Relaxed structures: Fm-3m SrS(100) on P42/mnm GeO2(100)

3 cells of SrS(100) on 4 of GeO2(100), with [001] along [001]; the film is strained by −2.6% and −4.5% in the plane and +1.2% along its normal. The learned potential PET-MAD placed the film on the substrate, for up to three pairs of terminations. DFT then relaxed up to 6 Å on each side of the interface, with the rest of the substrate held and the rest of the film rigid, and the same atoms of each slab alone.

The interface (32 Ge, 64 O, 18 S and 18 Sr atoms), relaxed in r2SCAN+rVV10:
132
Lattice="-5.7505 0 0 -2.8753 -8.7991 0 0 0 50.4" pbc="T T F"
O -5.751 -7.196 7.487
O -2.876 -7.196 7.487
O -5.751 -2.797 7.487
O -2.876 -2.797 7.487
Ge -7.189 -6.675 8.46
Ge -4.314 -6.675 8.46
Ge -4.314 -2.275 8.46
Ge -1.438 -2.275 8.46
O -5.75 -5.596 9.23
O -2.875 -5.596 9.23
O -5.75 -1.196 9.23
O -2.875 -1.196 9.23
O -7.188 -7.876 9.844
O -4.313 -7.876 9.844
O -4.313 -3.476 9.844
O -1.438 -3.476 9.844
Ge -5.75 -8.797 10.658
Ge -2.875 -8.797 10.658
Ge -5.75 -4.397 10.658
Ge -2.875 -4.397 10.658
O -7.188 -5.254 11.503
O -4.312 -5.254 11.503
O -4.312 -0.855 11.503
O -1.437 -0.855 11.503
O -5.751 -7.454 12.01
O -2.875 -7.454 12.01
O -5.751 -3.055 12.01
O -2.875 -3.055 12.01
Ge -7.188 -6.599 12.861
Ge -4.313 -6.599 12.861
Ge -4.313 -2.2 12.861
Ge -1.438 -2.2 12.861
O -5.75 -5.744 13.717
O -2.875 -5.744 13.717
O -5.75 -1.344 13.717
O -2.875 -1.344 13.717
O -7.188 -7.943 14.205
O -4.313 -7.943 14.205
O -4.313 -3.544 14.205
O -1.438 -3.544 14.205
Ge -5.75 -4.4 15.061
Ge -2.875 -4.4 15.061
Ge -2.875 0 15.061
Ge 0 0 15.061
O -7.188 -5.255 15.917
O -4.313 -5.255 15.917
O -4.313 -0.856 15.917
O -1.438 -0.856 15.917
O -5.75 -7.455 16.405
O -2.875 -7.455 16.405
O -5.75 -3.055 16.405
O -2.875 -3.055 16.405
Ge -7.188 -6.599 17.261
Ge -4.313 -6.599 17.261
Ge -4.313 -2.2 17.261
Ge -1.438 -2.2 17.261
O -5.75 -5.744 18.116
O -2.875 -5.744 18.116
O -5.75 -1.344 18.116
O -2.875 -1.344 18.116
O -7.188 -7.943 18.605
O -4.313 -7.943 18.605
O -4.313 -3.544 18.605
O -1.438 -3.544 18.605
Ge -5.75 -4.4 19.46
Ge -2.875 -4.4 19.46
Ge -2.875 0 19.46
Ge 0 0 19.46
O -7.191 -5.256 20.311
O -4.311 -5.257 20.311
O -4.312 -0.857 20.316
O -1.439 -0.857 20.316
O -5.751 -7.455 20.817
O -2.875 -7.458 20.825
O -5.751 -3.066 20.831
O -2.875 -3.057 20.827
Ge -7.185 -6.595 21.663
Ge -4.317 -6.595 21.663
Ge -4.308 -2.198 21.669
Ge -1.443 -2.197 21.669
O -5.751 -5.672 22.479
O -2.875 -5.682 22.489
O -5.75 -1.286 22.472
O -2.875 -1.276 22.51
O -7.184 -7.797 23.093
O -4.318 -7.796 23.093
O -4.304 -3.399 23.107
O -1.447 -3.4 23.106
Ge -5.751 -4.436 23.843
Ge -5.751 -0.064 23.817
Ge -2.876 -4.512 23.888
Ge -2.876 -0.068 23.91
O -7.161 -5.022 24.845
O -4.342 -5.02 24.846
O -4.348 -0.594 24.849
O -1.404 -0.591 24.851
Sr -5.759 -5.688 27.444
Sr -2.884 -8.671 27.537
S -5.759 -2.785 27.537
S -5.76 -8.604 27.666
S -2.883 -5.733 27.688
Sr -2.884 -2.766 27.653
S -2.884 -8.659 30.616
Sr -5.759 -8.617 30.628
S -5.759 -5.694 30.612
Sr -2.884 -5.721 30.625
Sr -5.759 -2.783 30.608
S -2.884 -2.768 30.625
S -5.759 -8.641 33.661
Sr -2.884 -8.641 33.661
Sr -5.759 -5.708 33.661
S -2.884 -5.708 33.661
S -5.759 -2.775 33.661
Sr -2.884 -2.775 33.661
Sr -5.759 -8.641 36.712
S -2.884 -8.641 36.712
S -5.759 -5.708 36.712
Sr -2.884 -5.708 36.712
Sr -5.759 -2.775 36.712
S -2.884 -2.775 36.712
S -5.754 -8.637 39.747
S -2.879 -5.704 39.747
S -5.754 -2.771 39.747
Sr -2.88 -8.638 39.765
Sr -5.755 -5.705 39.765
Sr -2.88 -2.772 39.765
Sr -5.754 -8.639 42.747
Sr -2.879 -5.706 42.747
Sr -5.754 -2.773 42.747
S -2.878 -8.638 42.791
S -5.753 -5.705 42.791
S -2.878 -2.772 42.791

The strained slab of Fm-3m SrS(100) alone (18 S and 18 Sr atoms), relaxed in r2SCAN+rVV10:
36
Lattice="-5.7505 0 0 -2.8753 -8.7991 0 0 0 28.8" pbc="T T F"
S -5.758 -8.638 6.796
Sr -2.883 -8.639 6.841
Sr -5.758 -5.706 6.841
S -2.883 -5.705 6.796
S -5.758 -2.772 6.796
Sr -2.883 -2.773 6.841
Sr -5.76 -8.639 9.821
S -2.885 -8.638 9.84
S -5.761 -5.705 9.84
Sr -2.885 -5.706 9.821
Sr -5.76 -2.773 9.821
S -2.885 -2.772 9.84
S -5.762 -8.64 12.874
Sr -2.886 -8.64 12.874
Sr -5.762 -5.707 12.874
S -2.886 -5.707 12.874
S -5.762 -2.774 12.874
Sr -2.886 -2.774 12.874
Sr -5.762 -8.64 15.924
S -2.886 -8.64 15.924
S -5.762 -5.707 15.924
Sr -2.886 -5.707 15.924
Sr -5.762 -2.774 15.924
S -2.886 -2.774 15.924
S -5.757 -8.636 18.959
Sr -2.883 -8.637 18.978
Sr -5.758 -5.704 18.978
S -2.882 -5.703 18.959
S -5.757 -2.77 18.959
Sr -2.883 -2.771 18.978
Sr -5.756 -8.638 21.96
S -2.881 -8.637 22.004
S -5.756 -5.704 22.004
Sr -2.881 -5.705 21.96
Sr -5.757 -2.772 21.96
S -2.881 -2.771 22.004
